Relaxed point defects in Mg3ZnS4 (P-43m)

Each is one defect in a periodic cell, named by the atoms that it adds and removes. Nearby atoms may have rearranged, and its site needn't be the most stable one. Unless it was free, the lattice is the bulk crystal's, which may come from another functional.

One interstitial H atom (HMg18S24Zn6, charge +1), relaxed in r2SCAN:
49
Lattice="-5.5942 -5.5942 5.5942 -5.5942 5.5942 5.5942 -5.5942 0 -11.1885" pbc="T T T"
S -6.966 1.357 -6.973
Mg -8.252 -2.654 -5.66
Zn -5.565 0.034 -5.596
Mg -8.4 2.755 -5.573
H -10.368 -4.654 -4.778
S -6.902 -1.308 -4.201
S -9.833 1.334 -4.236
S -9.56 -3.942 -3.965
Mg -2.855 0.002 -2.858
Mg -5.574 -2.785 -2.78
Mg -8.375 0.024 -2.784
Mg -11.169 2.753 -2.8
Mg -11.259 -2.654 -2.662
S -4.211 -1.356 -1.357
S -12.561 1.353 -1.36
S -6.956 1.387 -1.361
S -9.843 4.222 -1.372
S -9.796 -1.308 -1.317
Mg -8.366 -2.768 0.014
Zn -11.179 0.026 0.039
Zn -5.611 -0.006 -0.024
Mg -8.406 2.788 0.005
S -9.825 -4.187 1.339
S -12.569 -1.369 1.347
S -4.225 1.338 1.331
S -6.943 -1.351 1.379
S -9.826 1.376 1.387
S -6.973 4.222 1.368
Mg -5.613 2.729 2.729
Mg -11.191 -2.791 2.792
Mg -5.582 -2.797 2.777
Mg -8.394 -0.001 2.799
Mg -2.822 0.014 2.784
Mg -13.874 -0.075 2.914
S -6.988 -4.239 4.199
S -9.823 -1.37 4.223
S -4.233 -1.369 4.223
S -6.963 1.367 4.231
S -4.232 4.169 4.187
S -12.52 1.386 4.265
Zn -6.031 5.138 5.158
Mg -8.417 -2.797 5.599
Zn -11.19 -0.034 5.597
Zn -5.607 -0.004 5.581
Mg -8.456 2.73 5.589
S -6.97 -1.369 6.95
S -9.851 1.329 6.973
S -6.997 4.174 6.962
Mg -8.396 0.008 8.378

One interstitial H atom (HMg36S48Zn12, charge -1), relaxed in r2SCAN:
97
Lattice="5.5942 11.1885 5.5942 5.5942 5.5942 -11.1885 -5.5942 11.1885 -5.5942" pbc="T T T"
S 1.182 18.148 -15.433
Mg 0.068 14.04 -13.991
S 1.477 15.519 -12.659
S 4.248 18.151 -12.372
Mg 2.819 14.04 -11.252
Zn 0.068 16.773 -11.254
Mg 2.801 8.405 -11.192
Zn 0.023 11.229 -11.188
Mg -2.779 14.004 -11.185
Zn 5.619 16.781 -11.126
Mg 2.798 19.613 -11.141
S 1.397 12.603 -9.856
S -1.329 15.442 -9.854
S 4.22 9.856 -9.841
S 4.238 15.403 -9.802
S 1.363 18.156 -9.82
S 4.246 21.047 -9.798
Mg 2.799 5.599 -8.385
Mg 5.547 8.421 -8.382
Mg -2.791 11.197 -8.393
Mg 2.788 11.208 -8.408
Mg 8.39 11.248 -8.386
Mg 0.021 14.014 -8.41
Mg 5.599 13.978 -8.387
Mg 2.814 16.799 -8.402
Mg 5.612 19.596 -8.392
Mg 2.825 22.419 -8.377
S 1.384 9.81 -6.978
S 6.973 9.831 -6.968
S -1.317 12.542 -7.022
S 4.232 12.553 -6.962
S 1.381 15.448 -6.964
S 6.966 15.417 -6.957
S 4.251 18.16 -6.964
S 1.383 21.042 -6.961
S 6.966 21.036 -6.959
S 4.27 23.792 -6.966
S 4.222 6.96 -6.946
Zn -0.014 5.595 -5.583
Mg 2.788 8.381 -5.579
Zn 0.006 11.2 -5.595
Zn 5.596 11.189 -5.606
Mg 2.809 14.004 -5.603
Mg 8.386 13.976 -5.588
Zn 5.604 16.788 -5.594
Zn 11.127 16.768 -5.61
Zn 0.043 16.869 -5.618
Mg 2.835 19.615 -5.606
Mg -2.599 13.811 -5.34
S -1.325 9.774 -4.265
S 1.426 12.536 -4.262
S -1.335 15.623 -4.252
S 1.375 6.927 -4.209
S 4.232 9.834 -4.241
S 6.953 12.551 -4.224
S 4.238 15.431 -4.229
S 9.799 15.4 -4.22
S 1.416 18.198 -4.231
S 6.967 18.153 -4.233
S 4.259 21.037 -4.234
H -1.582 12.78 -4.014
Mg -2.6 11.459 -2.993
Mg -0.254 13.81 -2.992
Mg 0.042 2.822 -2.754
Mg -2.779 5.601 -2.806
Mg 2.815 5.553 -2.763
Mg 0.016 8.387 -2.795
Mg 5.609 8.422 -2.812
Mg 2.806 11.195 -2.79
Mg 5.595 13.994 -2.794
Mg 2.75 16.742 -2.789
Mg 0.013 19.585 -2.797
Mg 5.593 19.574 -2.792
S 1.278 15.332 -1.451
S -1.337 6.945 -1.369
S 4.242 7 -1.395
S 1.367 9.836 -1.353
S 4.234 12.565 -1.358
S 6.958 15.424 -1.358
S 4.214 18.124 -1.378
S 1.363 21.023 -1.363
S 1.468 4.147 -1.283
S -1.345 18.166 -1.346
Zn 0.057 5.555 -0.036
Mg 2.809 8.4 -0.005
Zn 5.606 11.214 0.006
Mg 2.762 14.009 -0.034
Zn 0.037 16.741 -0.038
Mg 2.799 19.574 -0.007
S 1.359 6.98 1.347
S 4.249 9.831 1.358
S 1.399 12.568 1.391
S 6.971 12.573 1.368
S 4.232 15.401 1.367
S 1.373 18.134 1.35
Mg 2.81 11.183 2.796
S 4.212 12.566 4.21

One interstitial H atom (HMg36S48Zn12, atomic moments summing to 0.6 μB), relaxed in r2SCAN:
97
Lattice="5.5942 11.1885 5.5942 5.5942 5.5942 -11.1885 -5.5942 11.1885 -5.5942" pbc="T T T"
S 1.316 18.141 -15.432
Mg 0.018 13.992 -13.992
S 1.391 15.436 -12.58
S 4.247 18.14 -12.504
Mg 2.803 8.394 -11.191
Zn 0.013 11.194 -11.2
Mg -2.786 13.988 -11.193
Mg 2.807 13.995 -11.206
Zn 0.015 16.78 -11.207
Mg 2.797 19.59 -11.177
S 4.236 9.833 -9.835
S 1.378 12.56 -9.838
S -1.351 15.423 -9.835
S 4.239 15.415 -9.826
S 1.368 18.146 -9.829
S 4.239 21.021 -9.828
Mg 2.802 5.595 -8.395
Mg 0.007 8.391 -8.397
Mg 5.581 8.403 -8.389
Mg -2.788 11.19 -8.401
Mg 2.8 11.191 -8.4
Mg 8.389 11.204 -8.39
Mg 0.012 13.99 -8.405
Mg 5.6 13.983 -8.395
Mg 2.807 16.786 -8.399
Mg 0.01 19.586 -8.4
Mg 5.602 19.585 -8.397
Mg 2.807 22.384 -8.395
S 4.233 6.959 -6.961
S 1.373 9.822 -6.967
S 6.968 9.823 -6.966
S -1.351 12.554 -6.98
S 4.236 12.552 -6.967
S 1.376 15.42 -6.967
S 6.966 15.416 -6.965
S 4.239 18.15 -6.967
S 1.376 21.016 -6.965
S 6.969 21.015 -6.966
S 4.242 23.749 -6.967
Mg -2.789 8.387 -5.6
Mg 2.8 8.389 -5.596
Zn 0.008 11.193 -5.604
Zn 5.598 11.188 -5.604
Mg -2.767 13.961 -5.569
Mg 2.809 13.988 -5.599
Mg 8.394 13.983 -5.596
Zn 0.025 16.81 -5.623
Zn 5.602 16.784 -5.604
Mg 2.812 19.586 -5.601
S 1.371 6.952 -4.234
S -1.351 9.815 -4.242
S 4.238 9.824 -4.238
S 1.382 12.55 -4.24
S 6.961 12.55 -4.236
S 4.24 15.421 -4.236
S 9.825 15.413 -4.233
S -1.35 15.473 -4.246
S 6.965 18.146 -4.237
S 1.379 18.154 -4.236
S 4.243 21.017 -4.239
H -1.722 12.924 -3.877
Mg 0.013 2.8 -2.8
Mg -2.787 5.594 -2.806
Mg 2.805 5.586 -2.8
Mg 0.009 8.388 -2.803
Mg -2.763 11.225 -2.831
Mg 2.809 11.19 -2.803
Mg -0.028 13.961 -2.828
Mg 5.6 13.986 -2.803
Mg 2.798 16.774 -2.802
Mg 0.008 19.581 -2.805
S 1.388 4.214 -1.358
S -1.355 6.958 -1.373
S 4.235 6.967 -1.38
S 1.377 9.822 -1.371
S 4.236 12.556 -1.369
S 1.355 15.402 -1.388
S 6.966 15.416 -1.37
S 4.234 18.144 -1.374
S -1.358 18.153 -1.369
S 1.373 21.012 -1.372
Zn 0.015 5.591 -0.018
Mg 2.807 8.391 -0.004
Zn 0.033 11.171 0.019
Zn 5.604 11.192 -0.009
Mg 2.799 13.991 -0.01
Zn 0.012 16.779 -0.018
Zn 5.601 16.782 -0.01
S 1.367 6.962 1.356
S 4.24 9.826 1.356
S 1.379 12.556 1.367
S 6.967 12.555 1.357
S 4.238 15.417 1.357
S 1.371 18.143 1.355
Mg 2.806 11.184 2.793
S 4.231 12.557 4.219
Zn 5.576 11.17 5.57
